Relaxed structures: amorphous C54H46 at 2.347 g/cm³

A learned potential made each cell by melting and quenching, and DFT then relaxed it at 0 K.

A cell of the glass, at a fixed density (C80H68), relaxed in r2SCAN+rVV10:
148
Lattice="8.9973 0 0 0 8.9973 0 0 0 8.9973" pbc="T T T"
H 0.195 8.436 0.051
H 4.367 8.803 0.074
C 3.134 4.787 0.223
C 4.662 4.891 0.205
C 0.57 7.441 0.249
C 8.052 4.831 0.335
C 5.262 3.556 0.386
H 0.127 4.973 0.436
C 3.131 1.433 0.511
H 3.905 2.142 0.681
H 6.283 3.709 0.691
H 7.961 3.824 0.72
C 3.662 0.091 0.828
H 6.574 1.987 1.007
H 4.943 5.487 1.055
C 6.633 6.747 1.08
C 2.717 7.987 1.097
H 5.627 0.576 1.198
H 4.823 3.051 1.224
H 7.714 8.521 1.159
C 1.956 1.781 1.282
C 7.416 5.681 1.33
C 2.764 4.119 1.476
C 1.051 0.788 1.587
C 1.747 3.103 1.606
H 3.276 7.19 1.583
C 6.382 1.164 1.652
C 0.645 7.304 1.726
H 4.191 0.23 1.754
C 8.766 1.216 1.824
H 5.278 8.145 1.822
C 7.597 0.318 1.872
C 8.536 2.552 2.046
H 1.138 6.371 1.985
C 1.563 8.437 2.018
C 5.763 7.255 2.147
C 0.529 3.496 2.162
H 7.552 2.868 2.315
H 4.974 6.525 2.29
H 8.721 7.327 2.25
C 3.469 4.252 2.616
H 6.085 3.758 2.716
C 7.849 5.426 2.657
H 2.699 6.15 2.758
C 0.075 4.696 2.895
H 3.458 0.84 2.994
C 5.888 1.572 3
H 4.949 1.051 3.161
C 7.417 8.72 3.237
H 3.987 7.892 3.269
C 5.585 3.024 3.352
C 4.124 3.295 3.435
C 3.168 5.429 3.41
C 6.516 7.489 3.422
C 1.676 8.793 3.526
H 8.379 8.429 3.607
H 0.739 0.29 3.718
H 2.254 1.807 3.669
C 7.319 6.259 3.691
C 2.714 0.851 3.767
H 8.787 1.86 3.918
H 5.218 5.657 3.855
C 6.825 0.91 3.962
H 7.692 3.66 3.954
H 1.909 6.815 3.994
C 0.693 5.025 4.064
C 4.265 6.007 4.228
C 4.241 7.52 4.256
C 2.104 4.888 4.412
C 7.929 1.745 4.568
H 1.655 2.831 4.571
C 1.869 7.709 4.56
C 5.647 7.888 4.642
C 3.722 3.108 4.676
C 5.968 3.309 4.825
H 8.667 0 4.924
C 7.47 3.133 4.877
H 5.766 4.363 4.941
C 2.383 3.516 5
C 7.548 5.904 4.974
C 6.006 0.326 5.098
C 3.395 0.575 5.116
H 8.842 7.624 5.136
C 8.819 5.234 5.238
H 4.21 5.616 5.24
C 3.21 8.064 5.178
C 4.769 1.111 5.334
H 2.267 5.543 5.25
H 0.365 3.192 5.548
C 8.364 0.766 5.581
C 4.789 2.584 5.571
C 0.804 7.492 5.611
H 1.319 1.434 5.8
C 8.502 3.793 5.776
H 2.803 1.04 5.901
C 5.742 7.124 5.894
H 2.185 3.551 6.056
C 6.67 6.196 6.08
C 7.1 0.297 6.227
C 0.529 6.129 6.216
C 0.594 0.915 6.412
H 3.124 6.47 6.435
H 6.933 2.266 6.638
H 6.211 4.361 6.587
C 3.34 7.525 6.552
H 1.345 5.597 6.658
H 7.214 8.321 6.676
C 0.976 8.455 6.746
H 3.934 4.063 6.801
C 4.802 7.634 6.931
C 4.296 3.06 6.955
H 8.849 6.328 7.034
H 5.02 8.675 6.999
H 3.399 2.46 7.137
C 6.871 1.355 7.209
C 8.505 3.878 7.233
C 6.484 5.206 7.197
H 4.438 5.404 7.173
H 4.749 1.006 7.337
H 1.583 3.389 7.411
H 0.164 8.201 7.41
C 2.302 8.157 7.495
H 2.596 5.743 7.556
C 0.372 1.629 7.715
H 6.199 3.28 7.687
H 2.721 0.117 7.775
C 0.619 3.118 7.835
C 5.57 1.409 7.916
C 7.698 4.7 7.912
C 5.182 5.548 7.942
C 5.293 2.859 8.055
H 7.248 7.132 8.085
C 7.973 1.385 8.211
C 5.132 6.99 8.212
H 1.038 1.166 8.427
H 2.868 1.55 8.455
H 2.923 3.965 8.523
H 1.302 5.38 8.567
C 2.277 5.845 8.575
H 7.927 0.45 8.74
H 8.941 6.738 8.733
H 5.6 0.862 8.814
C 2.032 7.354 8.828
C 6.452 7.384 8.774
H 7.76 2.165 8.922
H 0.712 3.31 8.887
H 4.36 7.143 8.944
H 6.484 8.454 8.881

A cell of the glass, at a fixed density (C80H68), relaxed in r2SCAN+rVV10:
148
Lattice="8.9973 0 0 0 8.9973 0 0 0 8.9973" pbc="T T T"
C 4.952 0.788 0.017
H 6.497 4.609 0.022
C 8.579 8.392 0.038
C 7.744 1.635 0.096
H 8.752 5.151 0.091
C 2.68 1.755 0.178
C 8.559 4.085 0.174
C 6.576 2.551 0.275
H 4.561 6.981 0.301
H 2.554 2.813 0.37
H 5.181 5.037 0.427
C 1.421 1.156 0.747
C 6.8 6.458 0.68
H 3.324 8.064 0.818
C 6.073 0.188 0.865
C 3.928 1.379 0.93
H 4.393 3.472 0.855
H 8.317 1.601 0.994
H 0.802 1.984 0.977
C 5.713 5.641 1.13
H 5.857 8.164 1.098
C 2.643 5.533 1.347
C 8.691 7.808 1.442
C 4.474 2.636 1.518
H 0.616 5.753 1.46
H 1.807 8.112 1.528
H 1.096 3.632 1.608
C 0.011 3.716 1.58
H 3.589 5.954 1.628
C 7.804 6.656 1.554
H 1.639 0.716 1.697
H 3.723 0.687 1.736
C 5.935 2.527 1.743
H 2.703 4.5 1.694
H 8.595 2.808 1.987
H 4.891 7.559 1.974
H 8.19 8.583 2.025
C 1.425 6.123 2.072
C 1.064 7.633 2.137
C 6.244 1.005 2.165
H 7.244 4.082 2.295
H 8.751 4.476 2.288
H 7.303 0.969 2.353
H 3.9 2.966 2.36
C 5.672 5.193 2.43
H 7.786 6.096 2.465
C 6.259 3.809 2.644
H 2.965 8.84 2.765
H 3.686 6.876 2.983
C 4.663 7.333 2.994
H 0.252 1.323 3.054
H 7.696 2.155 3.42
H 1.708 4.478 3.381
C 1.296 5.471 3.416
C 5.6 0.564 3.507
C 5.686 6.301 3.483
H 6.597 6.86 3.456
H 8.06 0.148 3.613
H 2.309 1.181 3.609
H 3.923 2.126 3.604
H 3.559 4.683 3.559
H 0.253 5.31 3.618
H 8.131 7.308 3.557
C 1.113 8.428 3.575
C 2.473 0.113 3.684
C 0.068 0.516 3.768
C 4.686 8.516 3.828
H 0.42 3.333 4.052
C 6.475 3.635 4.113
H 2.735 6.838 4.052
C 7.155 2.331 4.331
C 3.461 2.699 4.374
C 3.344 4.05 4.407
H 7.079 4.473 4.444
C 6.1 1.333 4.528
C 1.867 6.361 4.477
H 8.292 5.986 4.614
C 8.409 7.06 4.563
H 5.549 3.67 4.662
C 0.864 7.461 4.704
C 3.503 8.777 4.811
H 6.772 8.341 4.919
C 5.396 6.102 4.958
C 0.159 3.441 5.101
H 4.558 6.749 5.146
C 0.14 1.086 5.173
H 1.161 1.474 5.237
H 8.753 4.435 5.249
H 5.065 5.122 5.236
C 8.21 2.309 5.409
C 3.246 2.045 5.538
C 7.361 7.636 5.488
H 1.087 3.362 5.649
C 3.073 4.599 5.647
C 3.985 0.845 5.782
C 5.424 1.47 5.801
H 5.208 2.553 5.809
C 2.324 5.816 5.787
C 6.491 6.47 5.911
H 7.147 5.618 5.958
C 1.081 7.985 6.117
H 1.442 5.409 6.248
C 2.646 8.188 6.227
H 5.276 8.319 6.219
C 0.109 0.138 6.34
H 8.866 6.17 6.382
H 4.049 6.651 6.625
C 3.003 6.83 6.719
C 7.844 8.405 6.702
C 7.539 2.374 6.792
C 3.013 2.585 6.791
H 6.067 3.994 6.819
H 7.744 4.472 6.788
C 3.13 3.933 6.855
C 6.324 1.448 7.023
C 3.4 0.314 7.089
C 0.387 6.835 7.062
H 1.388 1.479 7.164
C 7.062 3.747 7.194
H 0.464 3.933 7.253
C 6.004 6.764 7.304
C 5.552 8.189 7.261
C 6.754 0.093 7.438
C 0.492 0.98 7.5
H 5.238 6.068 7.598
H 0.96 6.167 7.649
C 2.893 1.571 7.73
C 8.308 7.486 7.836
C 8.558 2.069 7.874
H 4.859 2.703 7.973
H 4.418 5.026 7.975
H 7.518 5.616 8.011
C 3.461 4.547 8.138
C 4.398 8.707 8.086
C 0.351 3.339 8.15
C 7.144 6.593 8.231
C 2.735 6.824 8.223
C 5.578 1.962 8.272
H 1.815 7.314 8.425
H 1.347 3.153 8.477
H 1.61 8.578 8.49
H 1.529 5.133 8.63
C 0.803 0.233 8.735
C 7.118 3.825 8.724
H 3.676 3.718 8.764
C 2.533 5.485 8.837
C 7.279 0.247 8.91
C 3.776 7.632 8.926

A cell of the glass, at a fixed density (C80H68), relaxed in r2SCAN+rVV10:
148
Lattice="8.9973 0 0 0 8.9973 0 0 0 8.9973" pbc="T T T"
H 2.489 1.194 0.009
C 0.119 5.668 0.057
H 0.319 0.899 0.212
C 5.589 1.438 0.183
H 3.855 6.512 0.239
H 5.534 8.302 0.19
C 4.775 0.065 0.307
H 6.776 5.559 0.267
H 2.486 7.083 0.302
C 7.825 7.811 0.252
H 5.512 6.407 0.369
H 1.055 7.927 0.491
H 7.503 4.048 0.564
H 6.905 7.365 0.649
H 7.497 1.235 0.677
C 5.408 3.944 0.707
C 6.694 4.664 0.844
C 4.618 6.284 0.958
C 1.848 7.493 1.056
C 2.916 4.617 1.207
C 0.266 0.745 1.272
C 5.716 2.509 1.314
C 0.037 3.167 1.346
H 2.17 1.712 1.375
C 4.436 4.836 1.438
H 2.706 3.576 1.45
C 0.168 5.618 1.5
C 8.357 8.558 1.509
H 7.418 0.028 1.712
C 4.061 8.634 1.689
C 1.682 0.843 1.82
H 6.821 4.902 1.894
H 8.238 6.04 1.867
C 2.518 8.545 1.928
C 8.6 1.923 1.953
C 1.308 6.445 1.993
C 4.691 7.339 1.988
H 5.968 0.328 2.055
C 0.221 4.262 2.063
H 3.968 1.787 2.321
C 7.067 2.135 2.263
C 2.41 5.513 2.332
H 4.346 0.248 2.508
C 4.959 2.141 2.557
H 3.209 6.145 2.669
C 6.146 1.045 2.833
H 1.508 1.189 2.815
H 0.003 1.882 2.948
H 2.446 3.585 2.91
C 4.76 4.673 2.881
H 7.788 7.17 2.884
C 8.556 7.931 2.862
C 5.329 7.061 3.135
C 0.885 7.281 3.157
H 2.516 2.025 3.428
C 0.666 4.19 3.442
C 2.111 4.496 3.38
C 2.075 8.166 3.426
C 7.215 2.958 3.465
C 4.859 3.311 3.522
C 5.147 5.702 3.629
H 7.288 5.66 3.562
H 0.645 3.167 3.773
H 1.71 0.076 3.851
C 6.659 0.202 4.027
H 8.732 0.765 4.041
H 8.115 2.896 4.023
H 0.775 6.657 4.026
C 8.137 8.86 3.979
C 6.196 3.435 4.145
H 0.095 4.782 4.124
H 3.82 7.213 4.062
H 3.691 1.072 4.199
C 5.831 7.921 4.271
C 2.998 1.887 4.376
C 2.925 7.523 4.515
C 3.767 3.171 4.569
C 2.834 4.334 4.611
C 7.544 5.97 4.565
H 8.429 6.558 4.579
H 2.441 6.619 4.82
H 4.985 8.305 4.817
H 6.599 0.786 4.936
H 0.988 1.639 4.872
H 8.327 8.363 4.932
C 5.199 5.776 5.119
C 6.391 6.791 5.209
H 5.194 1.441 5.286
H 0.423 3.415 5.292
C 1.934 1.541 5.407
C 6.501 4.038 5.378
H 0.941 5.847 5.362
H 4.288 6.256 5.429
H 3.884 0.144 5.506
C 7.595 4.837 5.472
H 1.077 8.571 5.466
C 3.163 8.383 5.752
C 4.318 3.249 5.926
C 2.564 4.672 5.862
C 1.875 0.109 5.976
H 7.569 2.459 5.972
C 5.277 4.491 6.038
C 5.022 1.96 6.214
C 1.429 5.473 6.248
C 0.526 3.209 6.336
H 8.66 1.243 6.447
H 8.96 7.096 6.432
C 1.876 2.549 6.521
C 6.928 7.293 6.508
H 5.802 0.057 6.741
H 5.989 2.062 6.68
C 8.377 2.267 6.668
C 3.052 3.528 6.695
H 4.394 1.335 6.839
C 8.103 5.162 6.786
H 1.655 6.337 6.865
H 4.722 7.379 6.898
C 0.48 4.561 6.97
C 8.165 6.632 7.03
C 3.754 7.801 7.063
C 6.596 8.429 7.092
C 1.528 0.053 7.42
H 1.857 2.026 7.449
C 5.158 5.072 7.406
H 4.298 5.716 7.381
H 3.101 6.996 7.401
H 7.461 4.741 7.542
H 0.692 0.688 7.618
H 8.399 0.032 7.688
H 5.989 5.706 7.667
H 1.234 8.026 7.658
H 5.356 3.129 7.818
H 7.136 3.266 8.001
C 7.874 2.485 8.078
C 3.349 3.655 8.15
C 3.79 8.831 8.17
C 7.453 8.906 8.184
C 2.635 0.455 8.263
C 4.859 3.931 8.309
H 2.598 5.617 8.313
H 4.989 1.892 8.432
C 0.783 4.485 8.431
C 8.505 6.718 8.48
H 3.173 2.692 8.629
C 7.075 1.258 8.719
H 0.948 2.42 8.725
C 2.404 4.657 8.779
C 0.142 3.131 8.896

A cell of the glass, at a fixed density (C79H68), relaxed in r2SCAN+rVV10:
147
Lattice="8.9621 0 0 0 8.9621 0 0 0 8.9621" pbc="T T T"
C 7.542 4.446 0.074
H 1.887 2.045 0.191
C 8.015 1.968 0.32
C 2.63 7.941 0.331
H 5.656 0.882 0.467
H 6.569 4.56 0.5
H 2.978 5.192 0.592
C 6.265 7.287 0.596
C 0.878 3.78 0.739
C 8.367 3.395 0.761
C 0.427 7.641 0.839
C 3.99 8.001 0.755
C 1.785 2.615 1.1
H 5.961 2.701 1.11
C 0.135 6.136 1.083
H 5.999 6.336 1.051
C 1.644 8.361 1.121
H 3.848 1.068 1.201
H 7.73 1.377 1.187
C 4.991 3.156 1.242
H 2.77 2.997 1.31
H 4.704 5.24 1.306
H 4.024 7.085 1.341
C 1.034 5.049 1.597
C 2.521 5.361 1.571
C 4.146 0.17 1.718
H 2.621 6.426 1.744
C 6.49 8.243 1.704
H 8.185 3.45 1.825
H 4.421 2.482 1.857
C 5.143 4.464 1.905
H 6.154 4.738 2.025
H 5.902 1.271 2.068
C 8.712 7.196 2.052
C 5.535 0.276 2.227
C 1.387 1.741 2.255
C 1.757 0.239 2.39
H 0.308 1.796 2.385
C 7.665 8.172 2.368
H 6.98 2.764 2.492
H 5.092 7.095 2.456
H 7.345 5.949 2.574
C 3.033 4.641 2.72
C 3.209 0.063 2.89
H 7.248 4.256 2.903
C 0.812 4.681 2.996
H 1.663 6.871 2.998
H 1.81 2.198 3.136
C 8.248 0.186 3.155
C 4.398 4.51 3.177
C 0.663 7.222 3.218
H 5.516 0.189 3.307
C 7.382 5.209 3.349
C 4.527 6.952 3.349
C 0.726 8.682 3.433
H 3.42 0.929 3.525
H 4.186 2.404 3.475
C 6.894 2.389 3.483
C 2.017 4.232 3.521
C 3.598 7.838 3.737
C 7.465 1.232 3.836
C 8.752 5.092 3.947
C 4.527 3.269 4.038
C 4.879 5.709 4.004
H 8.704 3.104 4.423
C 6.335 5.454 4.381
C 0.206 6.445 4.429
H 0.619 1.885 4.528
C 5.935 2.994 4.519
C 2.255 3.72 4.771
H 2.292 1.53 4.865
H 4.286 5.662 4.911
H 6.65 6.314 4.939
H 8.312 6.957 4.856
H 7.183 7.834 4.882
H 5.541 8.34 4.896
C 0.979 8.862 4.876
C 8.817 4.011 4.994
C 6.979 0.914 5.197
C 1.271 1.308 5.159
H 4.931 1.264 5.223
C 3.585 3.359 5.234
C 3.266 7.973 5.173
H 8.947 8.693 5.248
C 6.358 4.272 5.296
H 3.588 0.027 5.423
C 1.301 6.454 5.408
C 6.494 8.491 5.388
C 5.836 1.827 5.454
C 1.843 7.84 5.613
H 3.553 2.358 5.687
C 1.176 3.974 5.72
H 3.87 7.312 5.768
H 7.811 1.097 5.866
C 7.7 4.076 5.936
C 1.723 5.336 6.035
H 5.187 6.594 6.091
C 3.986 4.387 6.233
H 5.754 2.139 6.469
H 7.68 3.155 6.501
C 5.441 4.605 6.468
H 7.62 6.519 6.514
C 1.073 1.604 6.591
H 7.904 4.882 6.626
C 3.024 5.288 6.708
H 8.617 8.582 6.675
H 2.989 0.866 6.939
H 0.063 1.334 6.871
C 1.218 3.062 6.915
C 5.597 6.049 6.933
C 6.48 8.242 6.854
H 0.107 6.964 6.97
H 4.188 2.107 7.14
C 1.655 8.196 7.092
H 4.439 8.848 7.097
H 5.792 3.909 7.209
C 6.851 6.832 7.196
H 7.268 8.845 7.23
C 1.997 0.669 7.306
H 7.448 1.528 7.297
C 0.215 7.971 7.338
H 2.151 3.245 7.441
H 0.403 3.34 7.564
C 3.317 6.262 7.616
C 5.339 8.736 7.693
H 6.639 2.851 7.964
H 7.37 4.155 8.023
H 8.924 5.604 8.075
C 4.68 6.364 8.072
C 2.292 7.182 8.08
C 6.953 1.853 8.191
C 4.42 1.98 8.183
H 1.469 6.524 8.333
H 1.974 0.836 8.365
C 5.636 1.112 8.393
H 5.054 3.997 8.384
H 3.595 1.419 8.582
C 7.416 6.938 8.601
H 1.206 4.14 8.738
C 5.054 7.673 8.728
C 8.502 8.015 8.667
H 3.437 3.733 8.819
H 4.859 5.612 8.827
H 8.937 1.506 8.935
C 4.423 3.287 8.857
C 8.235 5.737 8.927
H 8.032 8.958 8.871

A cell of the glass, at a fixed density (C80H68), relaxed in r2SCAN+rVV10:
148
Lattice="8.9973 0 0 0 8.9973 0 0 0 8.9973" pbc="T T T"
C 0.084 0.154 0.012
H 2.785 6.492 0.013
C 3.516 0.544 0.066
C 3.979 4.686 0.101
H 1.144 6.162 0.121
H 6 0.239 0.27
C 8.837 4.043 0.254
C 6.004 2.397 0.4
H 5.144 7.801 0.355
H 4.925 2.345 0.517
H 1.931 4.707 0.467
C 6.683 1.006 0.629
H 0.919 1.989 0.929
C 1.751 2.676 0.86
C 4.647 7.011 0.891
H 8.986 8.666 0.95
C 1.22 4.079 0.953
H 3.775 4.394 1.116
H 0.178 7.008 1.108
H 6.08 4.339 1.174
C 6.92 6.099 1.263
C 6.545 3.399 1.366
C 8.031 3.554 1.424
H 2.109 7.915 1.373
C 3.177 0.789 1.501
H 8.422 2.552 1.564
C 5.675 6.316 1.64
H 3.992 7.509 1.587
H 3.658 2.781 1.749
C 2.771 2.187 1.862
C 2.129 8.846 1.917
H 4.135 0.593 1.967
H 2.098 6.394 1.995
C 6.885 0.753 2.096
H 3.422 5.789 2.058
C 0.108 6.815 2.166
H 5.867 0.659 2.413
H 6.233 3.152 2.375
C 1.088 4.557 2.351
C 7.934 5.872 2.401
H 7.252 1.669 2.531
C 8.524 4.426 2.565
C 1.285 6.03 2.59
C 1.084 0.162 2.664
H 4.335 3.758 2.685
C 7.559 8.608 2.739
H 4.855 8.331 2.809
H 0.058 1.992 2.851
C 8.985 8.178 2.869
H 5.046 2.276 2.99
C 3.824 5.711 3.04
C 5.213 6.214 3.003
C 0.898 1.495 3.314
C 2.162 2.365 3.282
H 3.691 0.348 3.36
C 2.141 3.886 3.356
C 3.725 4.276 3.405
C 6.81 7.737 3.39
H 8.242 3.991 3.52
C 5.364 7.65 3.459
H 6.297 4.542 3.575
H 3.058 7.566 3.615
C 7.324 6.381 3.74
H 6.049 1.238 3.95
H 0.062 7.954 3.926
C 5.167 1.831 3.963
C 6.093 5.525 3.979
C 3.097 6.556 4.016
H 7.772 2.074 4.124
C 1.67 6.072 4.063
C 3.963 0.921 4.208
H 0.605 1.326 4.342
C 2.896 1.851 4.475
H 8.108 6.381 4.481
C 1.782 4.662 4.568
H 1.041 6.688 4.671
H 6.993 3.918 4.845
C 4.41 4.077 4.801
H 2.27 8.655 4.823
C 4.954 7.732 4.886
C 5.269 2.837 5.055
H 8.152 4.704 5.064
C 4.391 0.011 5.248
H 6.454 0.307 5.215
C 7.657 2.062 5.202
H 2.652 4.767 5.165
C 5.151 5.329 5.204
C 4.062 6.552 5.214
H 0.695 8.134 5.301
H 8.146 0.002 5.352
H 5.852 7.563 5.421
C 6.669 3.143 5.499
C 7.356 0.684 5.642
H 8.624 2.345 5.579
C 0.977 4.021 5.569
H 3.662 3.966 5.567
C 1.633 8.511 5.67
C 2.627 2.159 5.751
H 4.839 2.364 5.927
C 8.783 4.735 5.931
H 0.057 5.767 5.944
H 1.373 0.477 6.072
H 7.384 6.93 6.121
C 1.516 2.967 6.181
H 0.227 6.956 6.44
C 4.285 0.438 6.482
C 3.34 6.586 6.527
H 2.867 5.619 6.592
H 7.242 0.67 6.709
C 5.661 4.969 6.667
H 6.26 8.16 6.684
C 3.33 1.414 6.796
C 2.144 7.626 6.786
C 6.67 3.83 6.874
C 6.761 7.258 6.949
H 4.749 4.544 7.029
H 8.658 8.82 7.056
C 8.102 4.317 7.166
H 4.833 0.012 7.288
C 0.785 7.143 7.346
H 0.863 1.498 7.448
H 5.855 1.893 7.375
H 2.656 4.46 7.442
C 1.062 2.562 7.498
H 3.944 3.357 7.48
C 5.867 6.18 7.501
H 2.533 8.312 7.513
H 1.342 5.174 7.719
C 4.385 6.695 7.659
H 4.456 7.745 7.803
C 6.426 2.648 7.922
C 8.798 3.193 7.926
C 8.841 8.179 7.9
C 3.023 1.491 8.093
C 7.818 2.171 8.108
C 3.21 3.83 8.111
C 0.714 5.933 8.158
C 7.511 7.525 8.18
C 8.365 5.243 8.383
C 2.264 2.66 8.465
C 7.225 6.154 8.791
H 6.918 8.193 8.76
H 3.167 8.538 8.846
H 1.076 0.57 8.949
C 7.956 1.112 8.888
H 5.03 4.49 8.94
C 3.828 6.191 8.936
H 4.586 0.482 8.973

A cell of the glass, at a fixed density (C80H68), relaxed in r2SCAN+rVV10:
148
Lattice="8.9973 0 0 0 8.9973 0 0 0 8.9973" pbc="T T T"
C 3.013 3.777 0.034
C 8.086 8.822 0.016
H 6.972 6.504 0.122
C 3.23 1.325 0.203
H 0.221 5.727 0.151
C 3.016 7.407 0.238
H 5.883 7.692 0.245
C 5.027 5.283 0.332
C 7.301 0.926 0.424
C 5.275 8.556 0.396
C 2.339 2.498 0.531
H 0.393 1.687 0.594
C 8.571 7.745 0.847
H 2.51 6.685 0.875
H 1.303 0.36 1.044
C 3.899 4.518 1.021
H 5.337 6.055 1.033
C 3.997 8.177 1.044
H 7.798 1.624 1.091
H 8.502 4.595 1.095
C 6.145 0.445 1.24
C 6.735 3.663 1.214
C 3.345 0.476 1.426
H 0.406 8.06 1.446
H 1.398 4.487 1.499
H 3.272 5.262 1.502
C 8.044 3.759 1.603
C 5.43 1.606 1.746
C 5.659 2.91 1.743
H 6.909 6.533 1.665
C 1.936 0.314 1.915
H 0.599 6.088 1.926
C 7.513 7.399 1.929
H 4.225 7.585 1.917
C 2.214 2.61 2.055
C 4.469 3.686 2.164
H 8.537 1.191 2.326
C 1.367 3.8 2.339
C 6.65 8.596 2.349
C 4.218 1.251 2.418
H 2.462 7.156 2.432
H 1.796 8.365 2.365
C 8.995 3.2 2.451
C 3.528 2.622 2.722
C 1.589 1.43 2.834
H 0.102 8.831 2.811
H 7.325 0.238 2.905
H 4.776 4.428 2.904
C 0.233 5.986 2.938
C 0.108 1.82 3.005
H 8.702 5.057 2.986
H 5.301 6.185 2.997
H 6.754 1.848 3.092
C 8.22 7.036 3.197
H 3.003 4.607 3.308
H 3.525 6.154 3.289
C 5.532 8.272 3.265
C 2.623 6.743 3.4
C 4.502 0.192 3.47
C 1.965 4.484 3.55
H 6.401 3.97 3.583
C 0.011 8.213 3.662
C 1.469 5.851 3.773
C 5.654 6.881 3.773
H 0.996 7.884 3.852
H 7.155 5.443 4.023
C 7.007 1.991 4.114
H 5.115 2.822 4.099
C 7.134 6.513 4.07
C 3.358 0.023 4.21
C 2.455 1.221 4.222
C 3.135 2.58 4.212
H 7.962 3.82 4.225
C 8.392 1.534 4.341
C 6.953 3.474 4.381
H 1.025 2.934 4.476
C 2.857 7.693 4.536
C 1.948 3.465 4.61
H 4.3 4.236 4.638
H 6.288 1.446 4.681
C 8.611 0.068 4.808
C 4.395 3.158 4.814
H 1.277 5.993 4.821
H 6.496 8.773 4.804
H 8.787 4.773 5.027
H 8.77 2.162 5.136
C 5.03 6.657 5.11
H 1.918 7.857 5.065
C 7.342 8.485 5.423
H 4.97 0.936 5.544
C 1.742 1.132 5.492
C 3.633 6.895 5.536
C 7.32 6.962 5.463
H 3.105 5.937 5.643
C 6.464 3.747 5.732
C 0.748 0.28 5.783
H 0.426 6.953 5.794
C 5.997 6.591 6.011
C 5.183 3.034 6.084
C 2.002 3.612 6.102
C 8.697 4.975 6.082
C 8.537 6.473 6.21
C 5.246 1.53 6.412
H 2.971 4.019 6.383
C 1.979 2.12 6.602
C 7.231 0.076 6.726
C 7.497 4.203 6.665
C 1.014 4.598 6.724
H 2.588 8.252 6.747
H 1.558 5.535 6.774
C 3.49 7.667 6.822
H 7.978 3.224 6.863
H 4.73 3.525 6.934
H 4.282 8.4 6.904
C 6.465 1.082 7.076
H 4.437 1.35 7.116
H 2.933 1.972 7.088
H 8.95 2.214 7.095
C 0.583 0.247 7.247
H 4.479 5.072 7.306
C 5.818 6.659 7.429
C 0.835 1.753 7.543
C 8.324 6.986 7.606
H 5.696 7.714 7.58
C 8.257 8.548 7.63
H 1.364 8.65 7.709
H 0.836 4.334 7.754
H 2.586 6.061 7.754
C 7.234 4.812 8.047
C 4.65 5.892 8.001
C 3.409 6.731 7.975
H 3.581 3.518 8.145
C 7.078 6.296 8.078
H 7.402 2.593 8.197
C 6.751 1.748 8.327
H 5.084 0.027 8.44
H 2.836 0.724 8.389
H 5.586 3.572 8.473
H 8.168 4.578 8.53
H 1.19 7.029 8.617
H 5.817 2.123 8.689
H 2.268 4.493 8.707
C 0.184 6.752 8.814
H 4.194 1.695 8.884
C 0.957 2.31 8.93
H 0.433 3.255 8.963
C 6.162 4.323 8.996
H 2.248 8.114 8.962
